Relaxed crystal structures

Cu2ZnGeS4 (Pmn21), relaxed in HSE06:
{"group": "Pmn2_1", "cell": {"a": 7.461, "b": 6.544, "c": 6.204}, "sites": [["Cu", "4b", 0.2488, 0.1711, 0], ["Zn", "2a", 0, 0.3454, 0.4917], ["Ge", "2a", 0, 0.6679, 0.9922], ["S", "2a", 0, 0.3472, 0.872], ["S", "2a", 0, 0.6767, 0.3529], ["S", "4b", 0.2422, 0.8354, 0.872]]}

HgCd3S4 (P-43m), relaxed in HSE06:
{"group": "P-43m", "cell": {"a": 5.894}, "sites": [["Hg", "1a", 0, 0, 0], ["Cd", "3c", 0, 0.5, 0.5], ["S", "4e", 0.2511, 0.2511, 0.2511]]}
